Relaxed structures from a DFT study of BC adsorbed on Ru/Si-terminated CsCl-type RuSi(110)

They can include metastable forms and reference structures, such as a clean host or a free molecule. Learned potentials proposed many of the starting structures, and made any amorphous part.

A slab (BCRu32Si32), relaxed in rev-vdW-DF2 with the first 32 atoms held:
66
Lattice="10.1525 0 0 -3.3842 9.5719 0 0 0 20" pbc="T T F"
Ru 0.846 1.196 6
Si 3.384 1.196 6
Ru 5.922 1.196 6
Si 8.46 1.196 6
Si 0 3.59 6
Ru 2.538 3.59 6
Si 5.076 3.59 6
Ru 7.614 3.59 6
Ru -0.846 5.982 6
Si 1.692 5.982 6
Ru 4.23 5.982 6
Si 6.768 5.982 6
Si -1.692 8.375 6
Ru 0.846 8.375 6
Si 3.384 8.375 6
Ru 5.922 8.375 6
Si 0 0 8.072
Ru 2.538 0 8.072
Si 5.076 0 8.072
Ru 7.614 0 8.072
Ru -0.846 2.393 8.072
Si 1.692 2.393 8.072
Ru 4.23 2.393 8.072
Si 6.768 2.393 8.072
Si -1.692 4.786 8.072
Ru 0.846 4.786 8.072
Si 3.384 4.786 8.072
Ru 5.922 4.786 8.072
Ru -2.538 7.179 8.072
Si 0 7.179 8.072
Ru 2.538 7.179 8.072
Si 5.076 7.179 8.072
Ru 0.879 1.179 10.11
Si 3.409 1.232 10.146
Ru 5.92 1.232 10.059
Ru 2.535 3.601 10.083
Ru 7.65 3.59 10.132
Ru -0.871 6 10.133
Ru 4.241 5.989 10.09
Ru 0.841 8.388 10.101
Si 3.347 8.36 10.138
Ru 5.924 8.368 10.116
Si 8.437 1.221 10.188
Si 0.001 3.566 10.196
Si 5.094 3.612 10.168
Si 1.693 5.971 10.171
Si 6.773 5.985 10.186
Si -1.681 8.378 10.172
Ru 4.253 2.441 12.105
Ru 0.839 4.762 12.125
Ru 5.962 4.824 12.128
Ru 2.542 7.147 12.123
Ru 4.028 9.546 12.101
Ru -0.787 2.33 12.194
Si 0.075 7.131 12.216
Ru -2.462 7.288 12.235
Si 6.286 9.434 12.206
Ru -0.741 9.57 12.164
Si 6.808 2.41 12.26
Si 1.805 2.517 12.288
Si -1.687 4.786 12.311
Si 3.401 4.797 12.275
Si 5.033 7.133 12.321
Si 1.629 9.535 12.369
B 0.854 0.975 13.225
C -2.358 9.063 13.309

A slab (BCRu32Si32), relaxed in rev-vdW-DF2 with the first 32 atoms held:
66
Lattice="10.1525 0 0 -3.3842 9.5719 0 0 0 20" pbc="T T F"
Ru 0.846 1.196 6
Si 3.384 1.196 6
Ru 5.922 1.196 6
Si 8.46 1.196 6
Si 0 3.59 6
Ru 2.538 3.59 6
Si 5.076 3.59 6
Ru 7.614 3.59 6
Ru -0.846 5.982 6
Si 1.692 5.982 6
Ru 4.23 5.982 6
Si 6.768 5.982 6
Si -1.692 8.375 6
Ru 0.846 8.375 6
Si 3.384 8.375 6
Ru 5.922 8.375 6
Si 0 0 8.072
Ru 2.538 0 8.072
Si 5.076 0 8.072
Ru 7.614 0 8.072
Ru -0.846 2.393 8.072
Si 1.692 2.393 8.072
Ru 4.23 2.393 8.072
Si 6.768 2.393 8.072
Si -1.692 4.786 8.072
Ru 0.846 4.786 8.072
Si 3.384 4.786 8.072
Ru 5.922 4.786 8.072
Ru -2.538 7.179 8.072
Si 0 7.179 8.072
Ru 2.538 7.179 8.072
Si 5.076 7.179 8.072
Ru 0.853 1.2 10.103
Ru 5.965 1.234 10.078
Si 8.485 1.22 10.149
Ru 2.558 3.586 10.11
Ru 7.625 3.626 10.078
Ru -0.827 6.01 10.096
Ru 4.211 6.002 10.114
Ru 0.865 8.403 10.101
Ru 5.923 8.367 10.075
Si 3.421 1.213 10.154
Si -0.003 3.604 10.17
Si 5.085 3.6 10.17
Si 1.694 5.976 10.17
Si 6.768 5.979 10.176
Si -1.715 8.366 10.162
Si 3.393 8.423 10.229
Ru 2.507 0.074 12.143
Ru 9.281 2.435 12.114
Ru 0.865 4.793 12.125
Ru 5.904 4.758 12.122
Ru 7.613 7.176 12.122
Si 6.744 2.303 12.218
Si 1.619 2.433 12.222
Ru 4.206 2.359 12.17
Si 5.09 7.126 12.211
Ru 2.548 7.211 12.181
Ru 4.396 9.567 12.156
Si 3.371 4.776 12.348
Si 8.421 4.759 12.259
Si -0.111 7.014 12.302
B 1.057 8.733 12.278
Si 0.043 0.029 12.362
C 4.323 0.535 13.025
Si 2.572 9.31 13.591

A slab (BCRu32Si32), relaxed in rev-vdW-DF2 with the first 32 atoms held:
66
Lattice="10.1525 0 0 -3.3842 9.5719 0 0 0 20" pbc="T T F"
Ru 0.846 1.196 6
Si 3.384 1.196 6
Ru 5.922 1.196 6
Si 8.46 1.196 6
Si 0 3.59 6
Ru 2.538 3.59 6
Si 5.076 3.59 6
Ru 7.614 3.59 6
Ru -0.846 5.982 6
Si 1.692 5.982 6
Ru 4.23 5.982 6
Si 6.768 5.982 6
Si -1.692 8.375 6
Ru 0.846 8.375 6
Si 3.384 8.375 6
Ru 5.922 8.375 6
Si 0 0 8.072
Ru 2.538 0 8.072
Si 5.076 0 8.072
Ru 7.614 0 8.072
Ru -0.846 2.393 8.072
Si 1.692 2.393 8.072
Ru 4.23 2.393 8.072
Si 6.768 2.393 8.072
Si -1.692 4.786 8.072
Ru 0.846 4.786 8.072
Si 3.384 4.786 8.072
Ru 5.922 4.786 8.072
Ru -2.538 7.179 8.072
Si 0 7.179 8.072
Ru 2.538 7.179 8.072
Si 5.076 7.179 8.072
Ru 0.85 1.214 10.086
Ru 5.92 1.175 10.088
Ru 2.523 3.58 10.086
Si 5.06 3.565 10.115
Ru 7.598 3.565 10.068
Ru -0.829 6.006 10.068
Ru 4.213 5.966 10.069
Si -1.674 8.399 10.115
Ru 0.865 8.385 10.087
Ru 5.932 8.397 10.069
Si 3.385 1.196 10.185
Si 8.461 1.199 10.176
Si -0.025 3.607 10.219
Si 1.69 5.981 10.177
Si 6.77 5.981 10.21
Si 3.407 8.359 10.222
Ru 4.267 2.431 12.102
Ru -0.869 9.524 12.102
Si 5.032 0.031 12.188
Ru 7.581 0.035 12.164
Ru -0.807 2.363 12.161
Si 1.744 2.357 12.186
Ru 0.887 4.76 12.161
Ru 5.913 4.76 12.155
Ru -2.517 7.197 12.155
Ru 2.494 7.199 12.164
Si 6.85 2.478 12.285
Si 3.439 4.881 12.268
Si -0.053 7.073 12.285
Si 6.697 9.489 12.268
Si 4.657 7.475 13.125
Si -1.302 4.51 13.151
C 6.114 6.444 13.441
B 7.308 5.602 13.609

A slab (BCRu32Si32), relaxed in rev-vdW-DF2 with the first 32 atoms held:
66
Lattice="10.1525 0 0 -3.3842 9.5719 0 0 0 20" pbc="T T F"
Ru 0.846 1.196 6
Si 3.384 1.196 6
Ru 5.922 1.196 6
Si 8.46 1.196 6
Si 0 3.59 6
Ru 2.538 3.59 6
Si 5.076 3.59 6
Ru 7.614 3.59 6
Ru -0.846 5.982 6
Si 1.692 5.982 6
Ru 4.23 5.982 6
Si 6.768 5.982 6
Si -1.692 8.375 6
Ru 0.846 8.375 6
Si 3.384 8.375 6
Ru 5.922 8.375 6
Si 0 0 8.072
Ru 2.538 0 8.072
Si 5.076 0 8.072
Ru 7.614 0 8.072
Ru -0.846 2.393 8.072
Si 1.692 2.393 8.072
Ru 4.23 2.393 8.072
Si 6.768 2.393 8.072
Si -1.692 4.786 8.072
Ru 0.846 4.786 8.072
Si 3.384 4.786 8.072
Ru 5.922 4.786 8.072
Ru -2.538 7.179 8.072
Si 0 7.179 8.072
Ru 2.538 7.179 8.072
Si 5.076 7.179 8.072
Ru 2.545 3.609 10.045
Si 3.397 1.231 10.145
Ru 5.895 1.224 10.085
Ru 7.607 3.599 10.087
Ru -0.854 5.97 10.135
Ru 4.238 5.996 10.09
Ru 0.858 8.36 10.072
Ru 5.943 8.365 10.121
Ru 0.873 1.177 10.167
Si 8.425 1.218 10.16
Si 0.008 3.566 10.19
Si 5.071 3.606 10.179
Si 1.694 5.963 10.181
Si 6.757 5.973 10.168
Si -1.672 8.349 10.194
Si 3.362 8.351 10.151
Ru 4.165 2.43 12.124
Ru 9.195 2.441 12.134
Ru 0.88 4.681 12.147
Ru 5.93 4.823 12.125
Ru 2.536 7.151 12.13
Ru -0.711 9.509 12.122
Ru 4.134 9.545 12.082
Si 9.9 0.041 12.182
Si 3.39 4.803 12.24
Ru -2.467 7.239 12.237
Si 6.695 2.391 12.255
Si -1.698 4.832 12.323
Si 0.06 7.062 12.255
Si 5.093 7.205 12.312
Si 1.684 9.567 12.283
Si 1.621 2.255 12.521
C 1.108 0.737 13.54
B -2.243 8.846 13.552
